Relaxed point defects in Sc4AgZn3 (P4/mmm)

Each is one defect in a periodic cell, named by the atoms that it adds and removes. Nearby atoms may have rearranged, and its site needn't be the most stable one. Unless it was free, the lattice is the bulk crystal's, which may come from another functional.

One Sc vacancy (Ag8Sc31Zn24), relaxed in r2SCAN:
63
Lattice="6.7004 6.7004 0 -6.7004 6.7004 0 0 0 13.4184" pbc="T T T"
Ag -1.665 5.036 0.031
Ag 1.665 5.036 0.031
Ag -1.665 8.365 0.031
Ag 1.665 8.365 0.031
Sc 0 3.271 1.743
Sc -3.429 6.7 1.743
Sc 0 6.7 1.745
Sc 3.429 6.7 1.743
Sc 0 10.13 1.743
Sc -3.35 3.35 1.786
Sc 3.35 3.35 1.786
Zn -1.614 1.614 3.402
Zn 1.614 1.614 3.402
Zn -5.087 5.087 3.402
Zn -1.647 5.054 3.393
Zn 1.647 5.054 3.393
Zn 5.087 5.087 3.402
Zn -1.647 8.347 3.393
Zn 1.647 8.347 3.393
Sc -3.35 3.35 5.028
Sc 0 3.352 5.034
Sc 3.35 3.35 5.028
Sc -3.348 6.7 5.034
Sc 3.348 6.7 5.034
Sc 0 10.049 5.034
Sc 0 0 5.061
Sc 0 6.7 5.086
Zn -1.691 1.691 6.708
Zn 1.691 1.691 6.708
Zn -5.009 5.009 6.708
Zn -1.691 5.01 6.708
Zn 1.691 5.01 6.708
Zn 5.009 5.009 6.708
Zn -1.691 8.391 6.708
Zn 1.691 8.391 6.708
Sc 0 0 8.368
Sc 0 3.348 8.353
Sc -3.35 3.35 8.374
Sc 3.35 3.35 8.374
Sc -3.352 6.7 8.353
Sc 0 6.7 8.358
Sc 3.352 6.7 8.353
Sc 0 10.053 8.353
Zn -1.667 1.667 10.012
Zn 1.667 1.667 10.012
Zn -5.034 5.034 10.012
Zn -1.679 5.022 9.991
Zn 1.679 5.022 9.991
Zn 5.034 5.034 10.012
Zn -1.679 8.379 9.991
Zn 1.679 8.379 9.991
Sc 0 0 11.725
Sc -3.35 3.35 11.683
Sc 0 3.366 11.66
Sc 3.35 3.35 11.683
Sc -3.335 6.7 11.66
Sc 0 6.7 11.663
Sc 3.335 6.7 11.66
Sc 0 10.035 11.66
Ag -1.711 1.711 13.386
Ag 1.711 1.711 13.386
Ag -4.99 4.99 13.386
Ag 4.99 4.99 13.386
